Relaxed structures from a DFT study of an O vacancy in amorphous In-Ga-Zn oxide (In:Ga:Zn = 1:3:6)

They can include metastable forms and reference structures, such as a clean host or a free molecule. Learned potentials proposed many of the starting structures, and made any amorphous part.

A periodic cell (Ga21In7O83Zn42), relaxed in r2SCAN:
153
Lattice="12.3624 0 0 0 12.3624 0 0 0 12.3624" pbc="T T T"
Zn 10.519 8.311 0.082
Zn 11.207 3.113 0.175
O 4.384 10.978 0.22
Ga 6.524 3.807 0.416
In 2.966 8.096 0.437
Ga 5.637 9.671 0.702
Zn 10.685 12.225 0.7
O 7.323 2.176 0.817
O 8.698 8.359 0.803
O 7.239 5.433 0.926
Ga 1.173 0.965 0.959
Zn 8.557 10.316 1.11
O 2.37 3.616 1.172
Zn 3.442 5.234 1.248
O 0.096 11.818 1.177
Zn 6.389 0.479 1.293
O 6.786 10.979 1.348
O 9.823 3.615 1.375
Zn 10.001 5.538 1.385
O 12.044 5.526 1.478
O 2.847 0.755 1.625
O 5.08 4.102 1.629
O 2.113 9.907 1.645
O 4.554 8.592 1.738
O 11.672 8.716 1.692
Ga 3.328 11.336 1.681
O 0.048 2.218 1.759
Ga 0.445 7.176 1.842
O 9.282 0.405 1.923
Ga 8.836 2.24 1.961
Ga 0.344 10.206 2.022
O 2.368 6.664 2.066
Zn 3.875 2.445 2.159
Zn 0.811 4.177 2.228
Ga 6.151 5.489 2.566
Zn 8.494 7.902 2.677
O 5.524 1.323 2.891
O 6.756 7.168 3.092
O 9.584 6.316 3.203
O 8.844 9.832 3.208
O 4.199 11.135 3.282
Ga 12.334 2.011 3.634
O 7.204 4.328 3.558
Zn 4.161 9.207 3.565
O 8.505 2.04 3.8
O 0.378 7.218 3.774
O 12.276 10.382 3.854
In 9.106 12.349 3.948
Zn 6.615 2.553 4.039
O 4.834 5.764 4.033
Zn 2.381 6.703 3.995
O 3.542 2.963 4.074
O 0.28 3.766 4.076
O 1.249 0.788 4.195
Ga 5.21 12.346 4.193
Zn 10.456 9.538 4.314
Ga 8.407 5.415 4.406
O 10.927 1.277 4.524
Zn 11.118 6.458 4.576
Zn 7.426 9.968 4.552
Zn 0.81 8.906 4.721
O 7.01 11.936 4.654
O 2.753 8.492 4.782
O 5.722 9.142 4.753
Ga 5.914 7.216 4.852
Ga 2.697 1.576 5.014
Ga 3.966 4.47 5.039
Zn 12.058 11.993 5.079
Zn 9.677 2.659 5.32
O 10.098 11.2 5.341
O 9.697 4.584 5.401
O 2.467 5.436 5.401
O 4.118 0.556 5.604
O 7.494 6.493 5.6
O 10.398 8.075 5.562
O 6.666 2.207 5.941
In 0.849 4.335 6.031
O 1.883 2.485 6.415
O 11.877 5.887 6.428
O 4.895 7.462 6.429
Zn 7.233 0.424 6.503
O 7.8 9.459 6.481
Zn 8.614 7.718 6.579
Ga 2.834 8.409 6.68
O 0.833 8.965 6.715
O 4.494 4.177 6.871
In 5.639 9.479 7.015
O 0.063 12.053 7.004
Zn 9.358 10.514 7.079
O 9.733 2.376 7.231
Zn 10.129 5.183 7.179
Ga 6.067 3.228 7.303
O 3.555 9.942 7.372
In 11.483 7.78 7.499
O 5.943 11.592 7.492
Zn 4.448 0.445 7.633
Zn 4.373 6.083 7.611
Zn 1.135 1.146 7.711
O 8.67 12.247 7.676
Ga 0.322 10.435 7.836
Zn 10.529 0.711 7.925
O 2.735 7.075 7.925
O 9.621 6.911 8.041
O 7.41 4.235 8.097
O 10.926 9.794 8.129
Zn 2.881 3.207 8.182
O 1.191 4.303 8.204
O 2.883 1.192 8.576
O 5.504 2.035 8.579
Ga 8.883 3.19 8.627
Zn 1.313 6.142 8.629
O 12.08 1.821 8.838
Zn 7.284 11.365 8.901
O 5.712 8.909 9.02
O 10.194 4.462 9.068
Zn 12.004 3.686 9.306
O 5.036 5.944 9.43
O 12.284 7.087 9.444
O 1.232 10.305 9.386
Zn 6.92 5.386 9.546
O 8.519 9.974 9.504
In 3.363 10.404 9.481
O 10.618 12.085 9.701
Zn 9.799 6.303 9.979
Zn 7.333 8.599 10.003
Ga 10.26 10.273 10.022
O 8.171 2.293 10.062
O 3.095 3.598 10.247
Ga 6.258 1.945 10.273
Zn 4.707 7.784 10.286
O 7.898 6.738 10.394
O 6.878 0.054 10.523
Zn 12.084 0.856 10.509
Zn 3.171 1.434 10.494
Zn 0.783 8.646 10.514
Ga 4.367 4.817 10.745
O 3.021 8.662 10.763
In 8.955 0.515 10.887
Zn 4.941 11.854 10.938
O 6.04 3.888 10.98
O 11.329 9.243 11.015
O 12.356 4.07 11.248
O 4.851 1.422 11.443
O 1.389 1.353 11.497
Zn 1.756 3.421 11.69
Zn 12.243 5.981 11.66
O 6.135 8.486 11.73
O 10.677 1.416 11.811
O 10.335 6.368 11.89
O 3.932 6.101 11.965
O 9.48 11.135 11.981
Zn 7.455 7.084 12.305
O 0.975 7.472 12.274

A periodic cell (Ga21In7O83Zn42), relaxed in HSE06:
153
Lattice="12.3624 0 0 0 12.3624 0 0 0 12.3624" pbc="T T T"
Zn 10.526 8.311 0.08
Zn 11.199 3.092 0.174
O 4.383 10.977 0.211
Ga 6.509 3.806 0.422
In 2.963 8.09 0.424
Ga 5.626 9.669 0.691
Zn 10.667 12.243 0.721
O 7.318 2.188 0.845
O 8.705 8.343 0.803
O 7.221 5.427 0.926
Ga 1.173 0.958 0.963
Zn 8.543 10.294 1.109
O 2.364 3.618 1.181
O 0.083 11.825 1.181
Zn 6.424 0.472 1.337
Zn 3.435 5.233 1.253
O 6.777 10.967 1.343
O 9.828 3.616 1.377
Zn 10.015 5.535 1.394
O 12.056 5.539 1.489
O 2.843 0.747 1.626
O 5.076 4.106 1.638
O 2.11 9.92 1.632
O 4.534 8.603 1.722
O 11.694 8.72 1.68
Ga 3.335 11.333 1.672
O 0.052 2.213 1.765
Ga 0.459 7.188 1.844
O 9.272 0.431 1.949
Ga 8.829 2.263 1.981
Ga 0.349 10.215 2.016
O 2.367 6.675 2.066
Zn 3.869 2.444 2.171
Zn 0.805 4.173 2.235
Ga 6.156 5.479 2.574
Zn 8.481 7.889 2.675
O 5.529 1.322 2.905
O 6.741 7.162 3.086
O 9.588 6.313 3.206
O 8.832 9.805 3.211
O 4.208 11.14 3.271
Ga 12.339 2.011 3.637
O 7.218 4.326 3.556
Zn 4.174 9.216 3.563
O 8.515 2.057 3.819
O 0.382 7.235 3.771
O 12.279 10.382 3.847
In 9.103 0.017 3.96
Zn 2.377 6.718 3.998
Zn 6.621 2.555 4.053
O 3.554 2.956 4.09
O 0.28 3.76 4.081
O 4.852 5.75 4.051
O 1.252 0.797 4.198
Ga 5.204 12.347 4.197
Zn 10.452 9.551 4.296
Ga 8.418 5.409 4.405
O 10.932 1.286 4.528
Zn 11.124 6.475 4.577
Zn 7.421 9.98 4.558
O 7.011 11.947 4.646
Zn 0.823 8.919 4.717
O 2.762 8.496 4.788
O 5.726 9.134 4.755
Ga 5.926 7.211 4.853
Ga 2.696 1.58 5.022
Ga 3.969 4.468 5.045
Zn 12.062 11.998 5.072
Zn 9.696 2.669 5.339
O 10.09 11.214 5.314
O 9.701 4.59 5.409
O 2.461 5.42 5.372
O 4.106 0.546 5.599
O 7.512 6.497 5.582
O 10.412 8.092 5.559
O 6.648 2.205 5.95
In 0.853 4.342 6.022
O 1.869 2.493 6.407
O 11.886 5.89 6.423
O 4.927 7.46 6.432
Zn 7.213 0.419 6.508
O 7.799 9.458 6.481
Zn 8.62 7.721 6.569
Ga 2.826 8.416 6.682
O 0.836 8.971 6.711
O 4.494 4.182 6.874
In 5.64 9.466 7.018
O 0.079 12.043 6.993
Zn 9.357 10.522 7.05
O 9.717 2.378 7.25
Zn 10.139 5.195 7.183
Ga 6.06 3.227 7.31
O 3.563 9.923 7.392
In 11.479 7.79 7.482
O 5.936 11.575 7.486
Zn 4.443 0.436 7.632
Zn 4.391 6.094 7.615
Zn 1.122 1.156 7.703
O 8.667 12.241 7.664
Ga 0.326 10.434 7.827
Zn 10.513 0.718 7.941
O 2.733 7.056 7.884
O 9.632 6.921 8.032
O 7.398 4.225 8.114
O 10.927 9.803 8.11
Zn 2.865 3.212 8.183
O 1.173 4.302 8.191
O 2.875 1.203 8.562
O 5.512 2.024 8.575
Ga 8.873 3.193 8.641
Zn 1.305 6.143 8.598
O 12.074 1.813 8.846
Zn 7.287 11.351 8.89
O 5.75 8.892 9.006
O 10.188 4.46 9.066
Zn 11.999 3.681 9.31
O 5.029 5.947 9.442
O 12.29 7.117 9.391
O 1.222 10.304 9.38
O 8.525 9.976 9.517
In 3.337 10.41 9.489
Zn 6.904 5.377 9.566
O 10.604 12.081 9.707
Zn 9.806 6.3 9.977
Zn 7.355 8.586 10.002
Ga 10.269 10.265 9.984
O 8.174 2.28 10.071
O 3.087 3.607 10.249
Ga 6.263 1.933 10.264
Zn 4.723 7.807 10.278
O 7.908 6.725 10.395
O 6.89 0.049 10.51
Zn 12.078 0.852 10.515
Zn 3.165 1.436 10.478
Zn 0.761 8.638 10.505
Ga 4.359 4.82 10.748
O 3.034 8.664 10.763
In 8.952 0.494 10.889
Zn 4.958 11.849 10.936
O 6.027 3.886 10.99
O 11.312 9.247 11.004
O 12.358 4.059 11.255
O 4.85 1.416 11.41
O 1.389 1.348 11.505
Zn 1.758 3.407 11.697
Zn 12.248 5.956 11.714
O 6.141 8.486 11.732
O 10.666 1.407 11.804
O 10.347 6.367 11.89
O 3.913 6.09 11.97
O 9.467 11.152 12.013
Zn 7.457 7.077 12.304
O 0.983 7.468 12.267
